Relaxed structures: Fm-3m HfO2(111) on Fm-3m Rb2PtCl6(111)

4 cells of HfO2(111) on 1 of Rb2PtCl6(111), with [1-10] along [10-1]; the film is strained by −2.4% and −2.4% in the plane and +3.1% along its normal. The learned potential PET-MAD placed the film on the substrate, for up to three pairs of terminations. DFT then relaxed up to 6 Å on each side of the interface, with the rest of the substrate held and the rest of the film rigid, and the same atoms of each slab alone.

The interface (24 Cl, 28 Hf, 56 O, 4 Pt and 8 Rb atoms), relaxed in r2SCAN+rVV10:
120
Lattice="6.9548 0 0 -3.4774 6.0231 0 0 0 56" pbc="T T F"
Cl 1.659 0.958 7.033
Cl 5.301 0.956 7.033
Cl 3.479 4.114 7.031
Rb 0.005 4.013 7.136
Pt 0.004 0.002 8.374
Cl 0.001 1.897 9.745
Cl -1.833 5.077 9.743
Cl 1.839 5.073 9.742
Rb 3.481 2.01 9.842
Rb 0 0 12.684
Cl 3.477 0.103 12.757
Cl 1.828 2.96 12.757
Cl 5.127 2.96 12.757
Pt 3.477 2.008 14.104
Cl 1.828 1.055 15.451
Cl 5.127 1.055 15.451
Cl 3.477 3.913 15.451
Rb 0 4.015 15.524
Rb 3.477 2.008 18.363
Cl 0 2.111 18.436
Cl -1.65 4.968 18.436
Cl 1.65 4.968 18.436
Pt 0 4.015 19.783
Cl -1.65 3.063 21.13
Cl 1.65 3.063 21.13
Cl 0 5.92 21.13
Rb 0 0 21.202
Rb 0.004 4.004 24.035
Cl 1.647 0.936 24.107
Cl 5.317 0.936 24.108
Cl 3.482 4.113 24.103
Pt 3.482 6.008 25.471
Rb 3.482 1.994 26.708
Cl 0.005 1.91 26.787
Cl -1.802 5.042 26.781
Cl 1.812 5.042 26.781
O 3.482 0.006 29.361
O 1.776 2.966 29.358
O 5.187 2.966 29.358
O 3.481 5.992 29.411
Hf 0.004 1.973 30.171
Hf -1.739 4.992 30.172
Hf 1.747 4.992 30.172
Hf 3.482 1.979 30.284
O 0.004 3.984 30.934
O 1.74 0.975 30.985
O 5.224 0.976 30.985
O 3.482 3.988 30.988
O 0.005 1.986 32.384
O 3.481 1.977 32.412
O -1.726 4.987 32.381
O 1.735 4.987 32.381
Hf 1.738 0.971 33.171
Hf 5.226 0.971 33.171
Hf 0.004 3.986 33.156
Hf 3.482 3.992 33.171
O 1.744 2.983 33.942
O 5.22 2.983 33.942
O 0.005 5.993 33.944
O 3.482 5.992 33.938
O 1.743 0.974 35.412
O 5.221 0.974 35.412
O 0.004 3.986 35.412
O 3.482 3.986 35.412
Hf 1.743 2.982 36.182
Hf 5.22 2.982 36.182
Hf 0.004 5.993 36.182
Hf 3.482 5.993 36.182
O 0.004 1.978 36.951
O 3.482 1.978 36.951
O -1.735 4.989 36.951
O 1.743 4.989 36.951
O 1.743 2.982 38.411
O 5.221 2.982 38.411
O 0.004 5.993 38.411
O 3.482 5.993 38.411
Hf 0.004 1.978 39.18
Hf 3.482 1.978 39.18
Hf -1.734 4.989 39.18
Hf 1.743 4.989 39.18
O 1.743 0.974 39.949
O 5.22 0.974 39.949
O 0.004 3.986 39.949
O 3.482 3.986 39.949
O 0.004 1.978 41.409
O 3.482 1.978 41.409
O -1.734 4.989 41.409
O 1.743 4.989 41.409
Hf 1.743 0.974 42.179
Hf 5.22 0.974 42.179
Hf 0.004 3.985 42.179
Hf 3.482 3.985 42.179
O 1.743 2.982 42.948
O 5.22 2.982 42.948
O 0.004 5.993 42.948
O 3.482 5.993 42.948
O 1.744 0.973 44.416
O 5.221 0.973 44.416
O 0.005 3.985 44.416
O 3.483 3.985 44.416
Hf 1.74 2.98 45.187
Hf 5.218 2.98 45.187
Hf 0.002 5.992 45.187
Hf 3.479 5.992 45.187
O 0.005 1.977 45.963
O 3.483 1.977 45.963
O -1.734 4.989 45.963
O 1.744 4.989 45.963
O 1.744 2.981 47.376
O 5.222 2.981 47.376
O 0.006 5.993 47.376
O 3.483 5.993 47.376
Hf 0.003 1.975 48.146
Hf 3.48 1.975 48.146
Hf -1.736 4.986 48.146
Hf 1.742 4.986 48.146
O 1.745 0.974 48.989
O 5.223 0.974 48.989
O 0.007 3.986 48.989
O 3.484 3.986 48.989

The strained slab of Fm-3m HfO2(111) alone (28 Hf and 56 O atoms), relaxed in r2SCAN+rVV10:
84
Lattice="6.9548 0 0 -3.4774 6.0231 0 0 0 33.6" pbc="T T F"
O 1.744 2.979 6.986
O 5.222 2.979 6.986
O 0.006 5.991 6.986
O 3.483 5.991 6.986
Hf 0.005 1.976 7.824
Hf 3.482 1.976 7.824
Hf -1.734 4.987 7.824
Hf 1.744 4.987 7.824
O 1.744 0.972 8.596
O 5.221 0.972 8.596
O 0.005 3.983 8.596
O 3.483 3.983 8.596
O 0.005 1.976 10.01
O 3.482 1.976 10.01
O -1.734 4.988 10.01
O 1.744 4.988 10.01
Hf 1.743 0.972 10.788
Hf 5.221 0.972 10.788
Hf 0.005 3.984 10.788
Hf 3.482 3.984 10.788
O 1.744 2.98 11.562
O 5.221 2.98 11.562
O 0.005 5.992 11.562
O 3.482 5.992 11.562
O 1.743 0.973 13.032
O 5.22 0.973 13.032
O 0.004 3.985 13.032
O 3.482 3.985 13.032
Hf 1.743 2.981 13.802
Hf 5.22 2.981 13.802
Hf 0.004 5.992 13.802
Hf 3.482 5.992 13.802
O 0.004 1.977 14.57
O 3.481 1.977 14.57
O -1.735 4.989 14.57
O 1.743 4.989 14.57
O 1.743 2.981 16.03
O 5.22 2.981 16.03
O 0.004 5.992 16.03
O 3.482 5.992 16.03
Hf 0.004 1.977 16.8
Hf 3.482 1.977 16.8
Hf -1.735 4.989 16.8
Hf 1.743 4.989 16.8
O 1.743 0.973 17.569
O 5.22 0.973 17.569
O 0.004 3.985 17.569
O 3.481 3.985 17.569
O 0.004 1.977 19.029
O 3.482 1.977 19.029
O -1.734 4.989 19.029
O 1.743 4.989 19.029
Hf 1.743 0.973 19.798
Hf 5.22 0.973 19.798
Hf 0.004 3.985 19.798
Hf 3.482 3.985 19.798
O 1.743 2.981 20.567
O 5.22 2.981 20.567
O 0.004 5.992 20.567
O 3.481 5.992 20.567
O 1.744 0.972 22.036
O 5.221 0.972 22.036
O 0.005 3.984 22.036
O 3.483 3.984 22.036
Hf 1.74 2.979 22.806
Hf 5.218 2.979 22.806
Hf 0.002 5.991 22.806
Hf 3.479 5.991 22.806
O 0.005 1.976 23.583
O 3.482 1.976 23.583
O -1.734 4.988 23.583
O 1.744 4.988 23.583
O 1.744 2.98 24.996
O 5.222 2.98 24.996
O 0.006 5.992 24.996
O 3.483 5.992 24.996
Hf 0.003 1.974 25.765
Hf 3.48 1.974 25.765
Hf -1.736 4.985 25.765
Hf 1.741 4.985 25.765
O 1.745 0.973 26.609
O 5.223 0.973 26.609
O 0.006 3.985 26.609
O 3.484 3.985 26.609
